Relaxed surfaces of HfPdSb2ZrOs (R3m)

Miller indices refer to the conventional cell with roughly a = 4.5 Å, c = 21.9 Å. A slab's termination, or an adsorbate's site, needn't be the most stable one. Unless it was free, the lattice is the bulk crystal's, which may come from another functional.

A (0001) slab (2 Hf, 2 Os, 2 Pd, 4 Sb and 2 Zr atoms), relaxed in PBEsol with the first 6 atoms held:
12
Lattice="4.4654 0 0 -2.2327 3.8671 0 0 0 27.6527" pbc="T T F"
Sb 2.233 1.289 11.23
Os 0 2.578 12.013
Hf 0 0 12.926
Sb 0 2.578 14.726
Pd 0 0 15.694
Zr 2.233 1.289 16.617
Sb 0 0 7.699
Pd 2.233 1.289 8.472
Zr 0 2.578 9.349
Sb 0 0 18.458
Os 2.233 1.289 19.205
Hf 0 2.578 20.101

A (11-20) slab (5 Hf, 5 Os, 5 Pd, 10 Sb and 5 Zr atoms), relaxed in PBEsol:
30
Lattice="7.6723 0 0 -2.5989 7.2845 0 0 0 23.9307" pbc="T T F"
Sb 5.237 1.79 7.329
Sb 0.056 5.409 7.35
Pd 2.569 0.921 7.613
Zr 2.642 3.687 7.577
Hf 5.044 7.239 7.609
Os 5.039 4.571 7.655
Zr 3.875 0.044 9.688
Os 6.405 0.885 9.729
Sb 1.228 1.856 9.731
Hf 6.303 3.663 9.686
Pd 1.281 4.579 9.746
Sb 3.834 5.507 9.79
Hf 0.004 0.002 11.965
Pd 2.587 0.928 11.965
Sb 5.187 1.854 11.965
Zr 2.575 3.647 11.965
Os 5.044 4.549 11.965
Sb -0.062 5.459 11.965
Sb 3.834 5.507 14.141
Zr 3.875 0.044 14.243
Os 6.405 0.885 14.202
Sb 1.228 1.856 14.199
Hf 6.303 3.663 14.244
Pd 1.281 4.579 14.184
Pd 2.569 0.921 16.318
Os 5.039 4.571 16.276
Hf 5.044 7.239 16.322
Zr 2.642 3.687 16.354
Sb 5.237 1.79 16.601
Sb 0.056 5.409 16.581

A (01-12) slab (4 Hf, 4 Os, 4 Pd, 8 Sb and 4 Zr atoms), relaxed in PBEsol with the first 12 atoms held:
24
Lattice="4.4654 0 0 0 7.6723 0 0 0 27.785" pbc="T T F"
Hf 2.233 6.357 11.142
Zr 0 2.594 11.168
Os 0 5.064 12.049
Pd 2.233 1.292 12.072
Sb 2.233 3.894 13.001
Sb 0 7.619 12.961
Zr 2.233 1.294 14.81
Hf 0 5.058 14.785
Os 2.233 3.765 15.692
Pd 0 7.665 15.715
Sb 0 2.594 16.643
Sb 2.233 6.32 16.603
Zr 2.233 3.908 7.615
Hf 0 7.62 7.6
Pd 0 2.579 8.38
Os 2.233 6.392 8.438
Sb 2.233 1.288 9.315
Sb 0 5.16 9.351
Hf 2.233 3.791 18.433
Zr 0 7.672 18.459
Os 0 2.517 19.337
Pd 2.233 6.38 19.302
Sb 2.233 1.305 20.109
Sb 0 5.056 20.072

A (01-15) slab (5 Hf, 5 Os, 5 Pd, 10 Sb and 5 Zr atoms), relaxed in PBEsol with the first 12 atoms held:
30
Lattice="4.4654 0 0 2.2327 9.6829 0 0 0 28.7307" pbc="T T F"
Hf 4.465 9.057 11.778
Os 2.233 7.518 12.132
Sb 4.465 6.076 12.573
Zr 4.465 2.986 13.272
Pd 2.233 1.44 13.62
Sb 2.233 9.542 13.938
Hf 2.233 6.483 14.664
Os 4.465 4.944 15.018
Sb 2.233 3.502 15.459
Zr 2.233 0.412 16.158
Pd 2.233 8.549 16.506
Sb 4.465 6.968 16.824
Zr 4.465 8.102 7.649
Pd 2.233 6.607 7.974
Sb 4.465 4.936 8.103
Hf 4.465 1.95 8.876
Os 2.233 0.421 9.255
Sb 2.233 8.667 9.698
Zr 2.233 5.54 10.375
Pd 4.465 3.979 10.741
Sb 2.233 2.443 11.051
Hf 4.465 3.958 17.602
Os 2.233 2.362 17.909
Sb 4.465 0.95 18.288
Zr 2.233 7.532 19.066
Pd 4.465 6.018 19.391
Sb 2.233 4.412 19.83
Hf 2.233 1.462 20.347
Os 2.233 9.488 20.669
Sb 4.465 8.215 21.147

A (01-18) slab (5 Hf, 5 Os, 5 Pd, 10 Sb and 5 Zr atoms), relaxed in PBEsol with the first 6 atoms held:
30
Lattice="4.4654 0 0 0 12.5921 0 0 0 23.9757" pbc="T T F"
Os 2.233 4.669 11.938
Hf 0 6.249 11.947
Sb 0 9.393 11.941
Sb 0 3.164 12.037
Pd 2.233 11.004 11.994
Zr 0 12.589 12.01
Sb 0 3.042 7.417
Sb 0 9.379 7.39
Pd 2.233 4.724 7.643
Zr 0 6.332 7.623
Hf 0 12.502 7.608
Os 2.233 11.046 7.703
Zr 2.233 3.173 9.748
Os 0 7.79 9.698
Hf 2.233 9.444 9.674
Sb 2.233 0.013 9.782
Pd 0 1.562 9.796
Sb 2.233 6.334 9.816
Sb 2.233 6.242 14.126
Sb 2.233 0.013 14.241
Os 0 1.466 14.167
Hf 2.233 3.084 14.193
Pd 0 7.816 14.21
Zr 2.233 9.474 14.292
Pd 2.233 4.721 16.299
Zr 0 6.247 16.317
Os 2.233 10.905 16.26
Hf 0 12.482 16.317
Sb 0 3.047 16.493
Sb 0 9.268 16.664
